Relaxed structures from a DFT study of these cases:
- a single Au adatom on bare cubic TaN(100), distorted
- a 2-atom Au cluster on bare cubic TaN(100), distorted
- a 3-atom Au cluster on bare cubic TaN(100), distorted
- a 4-atom Au cluster on bare cubic TaN(100), distorted
- a 5-atom Au cluster on bare cubic TaN(100), distorted
- a 6-atom Au cluster on bare cubic TaN(100), distorted

They can include metastable forms and reference structures, such as a clean host or a free molecule. Learned potentials proposed many of the starting structures, and made any amorphous part.

A slab (Au2N48Ta48, net moment 0.1 μB), relaxed in r2SCAN+rVV10 with the first 32 atoms held:
98
Lattice="12.4087 0 0 0 12.4087 0 0 0 23.4" pbc="T T F"
N 0 0 2
N 3.102 0 2
N 6.204 0 2
N 9.307 0 2
Ta 1.551 1.551 2
Ta 4.653 1.551 2
Ta 7.755 1.551 2
Ta 10.858 1.551 2
N 0 3.102 2
N 3.102 3.102 2
N 6.204 3.102 2
N 9.307 3.102 2
Ta 1.551 4.653 2
Ta 4.653 4.653 2
Ta 7.755 4.653 2
Ta 10.858 4.653 2
N 0 6.204 2
N 3.102 6.204 2
N 6.204 6.204 2
N 9.307 6.204 2
Ta 1.551 7.755 2
Ta 4.653 7.755 2
Ta 7.755 7.755 2
Ta 10.858 7.755 2
N 0 9.306 2
N 3.102 9.306 2
N 6.204 9.306 2
N 9.307 9.306 2
Ta 1.551 10.858 2
Ta 4.653 10.858 2
Ta 7.755 10.858 2
Ta 10.858 10.858 2
Ta 0.186 0.007 4.073
Ta 6.388 0.011 4.132
N 10.871 1.392 4.137
N 7.742 1.742 4.124
Ta 6.014 3.1 4.132
Ta 12.237 3.114 4.103
N 1.549 4.492 4.142
N 4.683 4.841 4.109
N 10.87 4.846 4.135
Ta 0.168 6.214 4.113
Ta 6.396 6.216 4.12
N 4.683 7.587 4.133
N 1.55 7.939 4.123
N 7.735 7.96 4.12
Ta 6.014 9.327 4.131
Ta 12.237 9.313 4.104
N 7.74 10.688 4.149
N 10.871 11.037 4.138
N 4.669 11.059 4.132
N 4.669 1.369 4.155
N 1.54 1.737 4.162
Ta 3.223 3.094 4.246
N 7.729 4.472 4.153
Ta 3.001 6.213 4.243
Ta 9.18 6.211 4.231
N 10.867 7.586 4.153
Ta 3.226 9.327 4.245
N 1.542 10.689 4.162
Ta 2.975 0.009 4.296
Ta 9.207 0.007 4.27
Ta 9.426 3.107 4.265
Ta 9.43 9.323 4.269
N 12.384 0.003 6.153
Ta 7.861 1.499 6.226
Ta 4.551 1.557 6.244
Ta 10.753 4.593 6.221
Ta 1.661 4.74 6.229
Ta 4.562 4.654 6.208
Ta 7.848 4.674 6.235
Ta 1.666 7.667 6.219
Ta 4.566 7.74 6.224
Ta 7.851 7.716 6.214
Ta 10.76 7.805 6.23
Ta 4.55 10.845 6.229
Ta 7.862 10.891 6.24
Ta 1.618 1.468 6.329
Ta 10.803 1.637 6.313
N 0.009 3.193 6.255
N 0.013 9.22 6.251
Ta 10.805 10.768 6.311
Ta 1.618 10.938 6.328
N 6.234 0 6.4
N 6.18 3.096 6.373
N 0.008 6.208 6.369
N 6.228 6.205 6.391
N 6.181 9.315 6.369
N 3.054 3.11 6.619
N 3.058 9.298 6.615
N 9.381 12.407 6.644
N 9.235 3.106 6.703
N 9.344 6.201 6.668
N 9.237 9.293 6.699
N 3.169 6.202 6.761
N 3.168 12.407 6.751
Au 12.398 1.419 8.647
Au 0.001 10.988 8.647

A slab (Au2N48Ta48), relaxed in RPBE with the first 32 atoms held:
98
Lattice="12.4087 0 0 0 12.4087 0 0 0 23.4" pbc="T T F"
N 0 0 2
N 3.102 0 2
N 6.204 0 2
N 9.307 0 2
Ta 1.551 1.551 2
Ta 4.653 1.551 2
Ta 7.755 1.551 2
Ta 10.858 1.551 2
N 0 3.102 2
N 3.102 3.102 2
N 6.204 3.102 2
N 9.307 3.102 2
Ta 1.551 4.653 2
Ta 4.653 4.653 2
Ta 7.755 4.653 2
Ta 10.858 4.653 2
N 0 6.204 2
N 3.102 6.204 2
N 6.204 6.204 2
N 9.307 6.204 2
Ta 1.551 7.755 2
Ta 4.653 7.755 2
Ta 7.755 7.755 2
Ta 10.858 7.755 2
N 0 9.306 2
N 3.102 9.306 2
N 6.204 9.306 2
N 9.307 9.306 2
Ta 1.551 10.858 2
Ta 4.653 10.858 2
Ta 7.755 10.858 2
Ta 10.858 10.858 2
Ta 0.15 0 4.125
Ta 6.348 0 4.196
N 4.652 1.38 4.176
N 10.86 1.394 4.175
N 1.546 1.707 4.197
N 7.751 1.709 4.174
Ta 6.049 3.091 4.182
Ta 12.259 3.1 4.151
N 1.549 4.494 4.169
N 7.746 4.481 4.179
N 4.674 4.808 4.157
N 10.865 4.813 4.172
Ta 0.144 6.204 4.169
Ta 6.363 6.204 4.179
N 4.674 7.601 4.156
N 10.865 7.595 4.172
N 1.549 7.914 4.168
N 7.746 7.928 4.179
Ta 6.049 9.317 4.181
Ta 12.259 9.309 4.151
N 1.546 10.701 4.197
N 7.751 10.7 4.174
N 4.652 11.029 4.176
N 10.86 11.014 4.175
Ta 9.214 0 4.327
Ta 3.209 3.087 4.291
Ta 9.418 3.093 4.316
Ta 3.018 6.204 4.272
Ta 9.198 6.204 4.279
Ta 3.209 9.322 4.291
Ta 9.418 9.316 4.316
Ta 2.98 0 4.355
N 12.383 0 6.25
Ta 7.837 1.517 6.326
Ta 4.575 1.55 6.324
N 0.01 3.183 6.336
Ta 10.765 4.644 6.307
Ta 1.662 4.739 6.312
Ta 4.572 4.684 6.308
Ta 7.833 4.684 6.322
Ta 1.662 7.669 6.312
Ta 4.572 7.725 6.308
Ta 7.833 7.724 6.322
Ta 10.765 7.764 6.306
N 0.01 9.225 6.336
Ta 4.575 10.858 6.324
Ta 7.838 10.891 6.326
Ta 1.605 1.494 6.419
Ta 10.815 1.619 6.406
Ta 10.815 10.79 6.405
Ta 1.605 10.915 6.419
N 6.225 0 6.537
N 6.188 3.102 6.474
N 0.005 6.204 6.487
N 6.223 6.204 6.522
N 6.188 9.306 6.474
N 3.08 3.112 6.718
N 3.08 9.296 6.718
N 3.154 0 6.844
N 9.355 0 6.76
N 9.259 3.117 6.789
N 9.319 6.204 6.84
N 9.259 9.291 6.789
N 3.151 6.204 6.929
Au 12.389 1.46 8.831
Au 12.39 10.948 8.831

A slab (Au2N48Ta48, net moment 0.5 μB), relaxed in r2SCAN+rVV10 with the first 32 atoms held:
98
Lattice="12.4087 0 0 0 12.4087 0 0 0 23.4" pbc="T T F"
N 0 0 2
N 3.102 0 2
N 6.204 0 2
N 9.307 0 2
Ta 1.551 1.551 2
Ta 4.653 1.551 2
Ta 7.755 1.551 2
Ta 10.858 1.551 2
N 0 3.102 2
N 3.102 3.102 2
N 6.204 3.102 2
N 9.307 3.102 2
Ta 1.551 4.653 2
Ta 4.653 4.653 2
Ta 7.755 4.653 2
Ta 10.858 4.653 2
N 0 6.204 2
N 3.102 6.204 2
N 6.204 6.204 2
N 9.307 6.204 2
Ta 1.551 7.755 2
Ta 4.653 7.755 2
Ta 7.755 7.755 2
Ta 10.858 7.755 2
N 0 9.306 2
N 3.102 9.306 2
N 6.204 9.306 2
N 9.307 9.306 2
Ta 1.551 10.858 2
Ta 4.653 10.858 2
Ta 7.755 10.858 2
Ta 10.858 10.858 2
Ta 2.915 0.011 4.136
Ta 9.16 0.001 4.125
N 4.638 1.354 4.141
N 10.86 1.378 4.113
N 7.766 1.713 4.106
N 1.551 1.75 4.098
Ta 3.296 3.089 4.144
Ta 9.467 3.098 4.087
N 1.56 4.449 4.132
N 7.758 4.497 4.111
N 4.615 4.824 4.108
N 10.847 4.825 4.143
Ta 2.9 6.191 4.148
Ta 9.166 6.215 4.123
N 4.604 7.571 4.119
N 10.864 7.59 4.149
N 1.601 7.943 4.102
Ta 3.323 9.317 4.136
Ta 9.461 9.307 4.123
N 1.601 10.676 4.128
N 10.862 11.028 4.143
N 4.649 11.059 4.106
Ta 0.14 0.008 4.227
Ta 6.069 3.082 4.196
Ta 0.131 6.189 4.234
Ta 6.294 6.217 4.227
N 7.77 7.934 4.154
Ta 6.076 9.307 4.206
Ta 12.321 9.31 4.245
N 7.765 10.686 4.168
Ta 6.339 0.015 4.297
Ta 12.254 3.108 4.308
Ta 1.501 1.467 6.195
Ta 4.753 1.547 6.221
N 9.227 3.123 6.19
Ta 1.516 4.696 6.215
Ta 4.78 4.751 6.214
Ta 7.641 4.784 6.227
Ta 4.759 7.67 6.231
Ta 1.456 7.784 6.211
Ta 10.955 7.837 6.236
Ta 1.449 10.803 6.225
Ta 4.726 10.849 6.201
Ta 10.975 10.758 6.236
Ta 10.948 1.704 6.326
Ta 7.618 7.663 6.254
Ta 7.665 10.953 6.251
N 9.338 12.382 6.309
Ta 7.675 1.446 6.361
N 3.166 3.108 6.36
Ta 10.97 4.5 6.375
N 3.086 6.222 6.433
N 9.292 6.219 6.363
N 3.128 9.293 6.375
N 9.312 9.305 6.367
N 3.076 12.381 6.411
N 6.221 3.127 6.496
N 12.366 0.001 6.587
N 0.206 3.088 6.585
N 12.371 6.19 6.592
N 6.228 9.303 6.582
N 6.11 12.373 6.689
N 0.041 9.287 6.809
N 6.189 6.215 6.93
Au 10.433 3.086 8.71
Au 8.135 1.478 8.935

A slab (Au2N48Ta48, net moment 0.5 μB), relaxed in RPBE with the first 32 atoms held:
98
Lattice="12.4087 0 0 0 12.4087 0 0 0 23.4" pbc="T T F"
N 0 0 2
N 3.102 0 2
N 6.204 0 2
N 9.307 0 2
Ta 1.551 1.551 2
Ta 4.653 1.551 2
Ta 7.755 1.551 2
Ta 10.858 1.551 2
N 0 3.102 2
N 3.102 3.102 2
N 6.204 3.102 2
N 9.307 3.102 2
Ta 1.551 4.653 2
Ta 4.653 4.653 2
Ta 7.755 4.653 2
Ta 10.858 4.653 2
N 0 6.204 2
N 3.102 6.204 2
N 6.204 6.204 2
N 9.307 6.204 2
Ta 1.551 7.755 2
Ta 4.653 7.755 2
Ta 7.755 7.755 2
Ta 10.858 7.755 2
N 0 9.306 2
N 3.102 9.306 2
N 6.204 9.306 2
N 9.307 9.306 2
Ta 1.551 10.858 2
Ta 4.653 10.858 2
Ta 7.755 10.858 2
Ta 10.858 10.858 2
Ta 9.439 3.106 4.146
Ta 2.935 0.005 4.192
Ta 9.193 0.01 4.184
N 4.627 1.386 4.156
N 10.859 1.405 4.17
N 1.541 1.732 4.151
N 7.753 1.704 4.158
Ta 3.261 3.101 4.192
Ta 6.074 3.102 4.238
N 1.543 4.471 4.152
N 7.752 4.5 4.157
N 4.626 4.816 4.156
N 10.863 4.8 4.156
Ta 2.936 6.199 4.192
Ta 9.196 6.189 4.186
N 4.627 7.585 4.155
N 10.855 7.599 4.188
N 1.587 7.928 4.16
N 7.777 7.907 4.188
Ta 3.291 9.305 4.205
Ta 6.095 9.305 4.244
Ta 9.441 9.308 4.171
N 1.588 10.684 4.161
N 7.775 10.704 4.189
N 4.627 11.026 4.154
N 10.855 11.016 4.192
Ta 0.118 0.006 4.276
Ta 0.116 6.194 4.278
Ta 6.291 6.208 4.269
Ta 12.326 9.308 4.266
Ta 6.292 12.403 4.268
Ta 12.254 3.104 4.368
Ta 7.641 1.445 6.305
Ta 1.526 1.494 6.289
Ta 4.757 1.476 6.305
N 9.2 3.103 6.318
Ta 1.527 4.715 6.29
Ta 4.756 4.725 6.305
Ta 7.642 4.757 6.308
Ta 4.748 7.684 6.314
Ta 7.643 7.667 6.327
Ta 1.461 7.804 6.31
Ta 10.966 7.844 6.33
Ta 1.462 10.809 6.312
Ta 10.966 10.768 6.332
Ta 4.748 10.926 6.312
Ta 7.643 10.944 6.328
N 3.162 3.101 6.446
N 9.302 -0.001 6.463
Ta 10.934 1.702 6.479
Ta 10.931 4.495 6.5
N 3.082 6.23 6.545
N 9.303 6.201 6.468
N 3.136 9.306 6.469
N 9.302 9.306 6.453
N 3.082 12.383 6.541
N 6.207 3.101 6.627
N 12.375 0.012 6.689
N 0.196 3.104 6.659
N 12.372 6.189 6.693
N 6.218 9.305 6.667
N 6.188 6.213 7.003
N 0.037 9.306 6.954
N 6.188 12.398 6.998
Au 10.648 3.033 8.933
Au 10.265 2.356 11.419

A slab (Au3N48Ta48), relaxed in PBEsol with the first 32 atoms held:
99
Lattice="12.4087 0 0 0 12.4087 0 0 0 23.4" pbc="T T F"
N 0 0 2
N 3.102 0 2
N 6.204 0 2
N 9.307 0 2
Ta 1.551 1.551 2
Ta 4.653 1.551 2
Ta 7.755 1.551 2
Ta 10.858 1.551 2
N 0 3.102 2
N 3.102 3.102 2
N 6.204 3.102 2
N 9.307 3.102 2
Ta 1.551 4.653 2
Ta 4.653 4.653 2
Ta 7.755 4.653 2
Ta 10.858 4.653 2
N 0 6.204 2
N 3.102 6.204 2
N 6.204 6.204 2
N 9.307 6.204 2
Ta 1.551 7.755 2
Ta 4.653 7.755 2
Ta 7.755 7.755 2
Ta 10.858 7.755 2
N 0 9.306 2
N 3.102 9.306 2
N 6.204 9.306 2
N 9.307 9.306 2
Ta 1.551 10.858 2
Ta 4.653 10.858 2
Ta 7.755 10.858 2
Ta 10.858 10.858 2
N 4.64 1.37 4.116
N 10.863 1.377 4.12
N 1.565 1.716 4.112
N 7.769 1.717 4.125
Ta 3.27 3.092 4.141
Ta 9.455 3.093 4.141
N 1.569 4.474 4.115
N 7.772 4.478 4.117
N 4.651 4.819 4.102
N 10.855 4.816 4.119
Ta 2.951 6.195 4.144
Ta 9.163 6.215 4.147
N 4.651 7.57 4.108
N 10.858 7.585 4.107
N 1.559 7.923 4.106
N 7.756 7.908 4.091
Ta 3.266 9.3 4.142
Ta 9.45 9.295 4.107
N 1.56 10.67 4.104
N 7.757 10.692 4.099
N 4.647 11.023 4.113
N 10.851 11.011 4.113
Ta 6.322 0.002 4.203
Ta 6.086 3.094 4.183
Ta 12.299 3.1 4.198
Ta 0.12 6.209 4.207
Ta 6.345 6.209 4.228
Ta 6.087 9.282 4.192
Ta 12.263 9.307 4.223
Ta 0.113 12.384 4.207
Ta 2.949 12.402 4.151
Ta 9.183 12.401 4.153
Ta 1.496 1.538 6.201
Ta 4.713 1.528 6.205
Ta 7.68 1.498 6.212
Ta 10.929 1.597 6.207
Ta 10.936 4.596 6.203
Ta 1.49 4.651 6.204
Ta 4.698 4.655 6.191
Ta 7.687 4.725 6.215
Ta 1.519 7.687 6.193
Ta 4.708 7.75 6.197
N 9.214 9.326 6.219
Ta 1.539 10.907 6.193
Ta 4.72 10.894 6.197
Ta 7.687 10.94 6.195
N 9.342 6.18 6.34
Ta 10.904 7.888 6.313
N 9.311 0.003 6.406
N 3.117 3.094 6.408
N 9.306 3.098 6.393
N 3.09 6.183 6.446
Ta 7.685 7.678 6.388
N 3.142 9.308 6.396
Ta 10.947 10.745 6.361
N 3.1 0.016 6.461
N 6.215 3.103 6.547
N 0.162 9.299 6.47
N 6.206 9.32 6.49
N 0.039 3.09 6.625
N 6.138 6.178 6.586
N 12.376 6.215 6.56
N 12.391 12.395 6.569
N 6.179 0.015 6.671
Au 10.553 9.368 8.699
Au 8.255 7.704 8.908
Au 9.64 8.534 11.023

A slab (Au3N48Ta48), relaxed in PBEsol with the first 32 atoms held:
99
Lattice="12.4087 0 0 0 12.4087 0 0 0 23.4" pbc="T T F"
N 0 0 2
N 3.102 0 2
N 6.204 0 2
N 9.307 0 2
Ta 1.551 1.551 2
Ta 4.653 1.551 2
Ta 7.755 1.551 2
Ta 10.858 1.551 2
N 0 3.102 2
N 3.102 3.102 2
N 6.204 3.102 2
N 9.307 3.102 2
Ta 1.551 4.653 2
Ta 4.653 4.653 2
Ta 7.755 4.653 2
Ta 10.858 4.653 2
N 0 6.204 2
N 3.102 6.204 2
N 6.204 6.204 2
N 9.307 6.204 2
Ta 1.551 7.755 2
Ta 4.653 7.755 2
Ta 7.755 7.755 2
Ta 10.858 7.755 2
N 0 9.306 2
N 3.102 9.306 2
N 6.204 9.306 2
N 9.307 9.306 2
Ta 1.551 10.858 2
Ta 4.653 10.858 2
Ta 7.755 10.858 2
Ta 10.858 10.858 2
Ta 2.938 0 4.137
Ta 9.146 -0.001 4.092
N 4.643 1.372 4.109
N 10.85 1.393 4.094
N 1.549 1.726 4.111
N 7.761 1.717 4.116
Ta 3.254 3.098 4.142
Ta 9.454 3.096 4.143
N 1.557 4.479 4.112
N 7.749 4.483 4.117
N 4.637 4.819 4.116
N 10.842 4.828 4.128
Ta 2.936 6.204 4.128
Ta 9.15 6.204 4.136
N 4.637 7.589 4.116
N 10.842 7.58 4.128
N 1.557 7.929 4.112
N 7.75 7.925 4.117
Ta 3.254 9.31 4.142
Ta 9.454 9.312 4.143
N 1.549 10.681 4.11
N 7.761 10.691 4.116
N 4.643 11.036 4.109
N 10.85 11.015 4.094
Ta 0.104 -0.001 4.197
Ta 6.344 0 4.239
Ta 6.087 3.082 4.219
Ta 12.272 3.099 4.235
Ta 0.118 6.204 4.198
Ta 6.311 6.204 4.206
Ta 6.087 9.326 4.219
Ta 12.271 9.309 4.234
N 9.368 0 6.18
Ta 1.487 1.557 6.195
Ta 4.677 1.607 6.197
Ta 4.72 4.649 6.204
Ta 10.934 4.606 6.219
Ta 1.498 4.662 6.196
Ta 7.679 4.705 6.201
Ta 1.498 7.747 6.196
Ta 7.678 7.703 6.201
Ta 4.72 7.76 6.204
Ta 10.934 7.802 6.218
Ta 4.678 10.802 6.197
Ta 1.487 10.851 6.195
Ta 7.659 1.446 6.321
Ta 10.924 1.643 6.331
N 9.279 3.128 6.34
N 9.279 9.28 6.341
Ta 10.923 10.766 6.331
Ta 7.659 10.962 6.321
N 0.002 0 6.45
N 3.059 0 6.399
N 3.111 3.123 6.441
N 3.092 6.204 6.41
N 9.301 6.204 6.391
N 3.111 9.285 6.441
N 6.04 0 6.499
N 0.067 3.136 6.587
N 6.225 3.098 6.58
N 6.167 6.204 6.636
N 12.397 6.204 6.583
N 0.067 9.272 6.587
N 6.225 9.31 6.58
Au 8.2 0 8.638
Au 10.587 1.428 8.918
Au 10.588 10.981 8.918

A slab (Au3N48Ta48), relaxed in PBEsol with the first 32 atoms held:
99
Lattice="12.4087 0 0 0 12.4087 0 0 0 23.4" pbc="T T F"
N 0 0 2
N 3.102 0 2
N 6.204 0 2
N 9.307 0 2
Ta 1.551 1.551 2
Ta 4.653 1.551 2
Ta 7.755 1.551 2
Ta 10.858 1.551 2
N 0 3.102 2
N 3.102 3.102 2
N 6.204 3.102 2
N 9.307 3.102 2
Ta 1.551 4.653 2
Ta 4.653 4.653 2
Ta 7.755 4.653 2
Ta 10.858 4.653 2
N 0 6.204 2
N 3.102 6.204 2
N 6.204 6.204 2
N 9.307 6.204 2
Ta 1.551 7.755 2
Ta 4.653 7.755 2
Ta 7.755 7.755 2
Ta 10.858 7.755 2
N 0 9.306 2
N 3.102 9.306 2
N 6.204 9.306 2
N 9.307 9.306 2
Ta 1.551 10.858 2
Ta 4.653 10.858 2
Ta 7.755 10.858 2
Ta 10.858 10.858 2
Ta 0.163 0.002 4.136
N 4.66 1.387 4.128
N 10.864 1.38 4.121
N 1.546 1.722 4.121
N 7.749 1.715 4.127
Ta 6.033 3.107 4.08
Ta 12.248 3.099 4.136
N 1.542 4.478 4.124
N 7.75 4.484 4.131
N 4.656 4.824 4.138
N 10.867 4.821 4.121
Ta 0.161 6.2 4.13
Ta 6.362 6.194 4.116
N 4.661 7.589 4.118
N 10.868 7.584 4.116
N 1.541 7.926 4.116
N 7.749 7.922 4.117
Ta 6.047 9.317 4.116
Ta 12.248 9.31 4.13
N 1.542 10.69 4.121
N 7.754 10.687 4.137
N 4.659 11.027 4.131
N 10.867 11.033 4.124
Ta 6.376 12.403 4.08
Ta 3.004 0 4.239
Ta 9.178 -0.001 4.248
Ta 3.231 3.103 4.249
Ta 9.404 3.102 4.24
Ta 2.992 6.191 4.225
Ta 9.185 6.194 4.227
Ta 3.224 9.316 4.227
Ta 9.417 9.32 4.226
N 6.179 0.017 6.158
Ta 1.627 1.547 6.215
Ta 10.781 1.559 6.215
N 6.23 3.085 6.158
Ta 10.775 4.621 6.214
Ta 1.635 4.68 6.215
Ta 7.852 7.696 6.204
Ta 1.622 7.756 6.204
Ta 4.556 7.817 6.205
Ta 10.787 7.759 6.204
Ta 10.773 10.827 6.216
Ta 1.634 10.886 6.214
Ta 7.819 1.486 6.286
Ta 4.59 1.618 6.286
Ta 4.614 4.612 6.301
Ta 7.799 4.709 6.295
N 6.196 6.276 6.285
N 6.213 9.235 6.286
Ta 4.609 10.799 6.296
Ta 7.795 10.895 6.301
N 0.02 0.001 6.393
N 12.389 3.101 6.397
N 0.019 6.203 6.39
N 12.39 9.308 6.394
N 3.132 0.005 6.59
N 3.05 3.119 6.644
N 9.275 3.097 6.594
N 3.128 6.214 6.598
N 9.36 6.197 6.641
N 3.049 9.314 6.646
N 9.28 9.297 6.603
N 9.359 12.392 6.64
Au 6.213 4.307 8.607
Au 6.195 11.205 8.607
Au 6.205 1.552 8.673

A slab (Au3N48Ta48), relaxed in PBEsol with the first 32 atoms held:
99
Lattice="12.4087 0 0 0 12.4087 0 0 0 23.4" pbc="T T F"
N 0 0 2
N 3.102 0 2
N 6.204 0 2
N 9.307 0 2
Ta 1.551 1.551 2
Ta 4.653 1.551 2
Ta 7.755 1.551 2
Ta 10.858 1.551 2
N 0 3.102 2
N 3.102 3.102 2
N 6.204 3.102 2
N 9.307 3.102 2
Ta 1.551 4.653 2
Ta 4.653 4.653 2
Ta 7.755 4.653 2
Ta 10.858 4.653 2
N 0 6.204 2
N 3.102 6.204 2
N 6.204 6.204 2
N 9.307 6.204 2
Ta 1.551 7.755 2
Ta 4.653 7.755 2
Ta 7.755 7.755 2
Ta 10.858 7.755 2
N 0 9.306 2
N 3.102 9.306 2
N 6.204 9.306 2
N 9.307 9.306 2
Ta 1.551 10.858 2
Ta 4.653 10.858 2
Ta 7.755 10.858 2
Ta 10.858 10.858 2
Ta 2.946 0.007 4.143
Ta 9.177 0.004 4.145
N 4.65 1.383 4.114
N 10.85 1.399 4.12
N 1.561 1.736 4.106
N 7.761 1.716 4.096
Ta 3.269 3.106 4.134
Ta 9.459 3.117 4.098
N 1.563 4.485 4.106
N 7.757 4.5 4.091
N 4.644 4.837 4.111
N 10.859 4.826 4.108
Ta 2.944 6.214 4.133
Ta 9.157 6.193 4.138
N 4.647 7.59 4.108
N 10.857 7.592 4.121
N 1.573 7.937 4.12
N 7.776 7.93 4.118
Ta 3.276 9.318 4.136
Ta 9.461 9.315 4.133
N 1.569 10.692 4.115
N 7.771 10.689 4.13
N 4.643 11.041 4.118
N 10.865 11.032 4.122
Ta 0.115 0.024 4.219
Ta 6.089 3.128 4.202
Ta 12.264 3.103 4.243
Ta 0.122 6.198 4.217
Ta 6.341 6.197 4.238
Ta 6.088 9.314 4.196
Ta 12.305 9.307 4.209
Ta 6.324 12.406 4.215
Ta 1.538 1.504 6.193
Ta 4.733 1.519 6.195
Ta 7.685 1.462 6.193
N 9.226 3.083 6.205
Ta 4.727 4.641 6.198
Ta 1.515 4.726 6.193
Ta 7.675 7.69 6.214
Ta 1.478 7.766 6.206
Ta 4.708 7.758 6.192
Ta 10.945 7.817 6.205
Ta 10.934 10.803 6.208
Ta 1.489 10.862 6.201
Ta 4.719 10.871 6.206
Ta 7.671 10.898 6.216
Ta 10.92 4.505 6.322
N 9.335 6.229 6.32
Ta 10.964 1.665 6.37
N 3.153 3.099 6.388
Ta 7.684 4.734 6.395
N 3.087 6.226 6.421
N 3.121 9.311 6.406
N 9.309 9.308 6.383
N 3.099 12.392 6.445
N 9.308 12.4 6.388
N 0.176 3.109 6.491
N 6.22 3.083 6.503
N 12.39 0.01 6.572
N 6.133 6.229 6.59
N 12.37 6.193 6.562
N 0.04 9.32 6.646
N 6.217 9.306 6.575
N 6.178 12.389 6.669
Au 10.542 3.035 8.7
Au 8.248 4.699 8.911
Au 9.594 3.81 11.024

A slab (Au3N48Ta48), relaxed in PBEsol with the first 32 atoms held:
99
Lattice="12.4087 0 0 0 12.4087 0 0 0 23.4" pbc="T T F"
N 0 0 2
N 3.102 0 2
N 6.204 0 2
N 9.307 0 2
Ta 1.551 1.551 2
Ta 4.653 1.551 2
Ta 7.755 1.551 2
Ta 10.858 1.551 2
N 0 3.102 2
N 3.102 3.102 2
N 6.204 3.102 2
N 9.307 3.102 2
Ta 1.551 4.653 2
Ta 4.653 4.653 2
Ta 7.755 4.653 2
Ta 10.858 4.653 2
N 0 6.204 2
N 3.102 6.204 2
N 6.204 6.204 2
N 9.307 6.204 2
Ta 1.551 7.755 2
Ta 4.653 7.755 2
Ta 7.755 7.755 2
Ta 10.858 7.755 2
N 0 9.306 2
N 3.102 9.306 2
N 6.204 9.306 2
N 9.307 9.306 2
Ta 1.551 10.858 2
Ta 4.653 10.858 2
Ta 7.755 10.858 2
Ta 10.858 10.858 2
N 4.634 1.376 4.117
N 10.837 1.371 4.117
N 1.56 1.712 4.118
N 7.768 1.717 4.111
Ta 3.26 3.11 4.121
Ta 9.467 3.098 4.128
N 1.546 4.476 4.126
N 7.762 4.473 4.118
N 4.655 4.814 4.13
N 10.851 4.817 4.111
Ta 2.934 6.195 4.102
Ta 9.141 6.195 4.132
N 4.643 7.585 4.099
N 10.843 7.563 4.107
N 1.562 7.904 4.096
N 7.764 7.921 4.116
Ta 3.241 9.301 4.133
Ta 9.463 9.297 4.136
N 1.545 10.679 4.113
N 7.767 10.674 4.124
N 4.64 11.024 4.127
N 10.847 11.018 4.117
Ta 2.945 12.397 4.128
Ta 9.143 12.397 4.134
Ta 6.077 3.107 4.23
Ta 12.292 3.104 4.222
Ta 0.14 6.206 4.246
Ta 6.314 6.183 4.226
Ta 6.086 9.305 4.214
Ta 12.299 9.27 4.22
Ta 0.108 12.406 4.212
Ta 6.318 12.402 4.202
Ta 1.456 1.485 6.204
Ta 7.686 1.535 6.198
Ta 10.927 1.547 6.204
Ta 4.74 1.581 6.201
Ta 10.942 4.593 6.201
Ta 7.671 4.691 6.208
N 3.135 6.297 6.211
Ta 7.679 7.749 6.201
Ta 4.726 7.839 6.198
Ta 10.915 7.772 6.201
Ta 4.74 10.834 6.211
Ta 1.481 10.913 6.201
Ta 7.681 10.877 6.21
Ta 10.928 10.851 6.199
N 3.086 2.995 6.28
Ta 4.663 4.587 6.332
Ta 1.571 4.726 6.299
N 9.288 0.001 6.405
N 9.324 3.098 6.394
N 9.28 6.197 6.388
Ta 1.458 7.723 6.411
N 3.11 9.341 6.356
N 9.318 9.308 6.4
N 3.1 12.4 6.386
N 6.19 0.001 6.619
N 0.048 3.094 6.576
N 6.239 3.102 6.616
N 6.157 6.212 6.557
N 12.345 6.173 6.552
N 0.006 9.329 6.551
N 6.249 9.325 6.641
N 12.362 12.395 6.646
Au 3.238 4.862 8.635
Au 1.762 7.25 8.931
Au 2.681 5.855 11.005
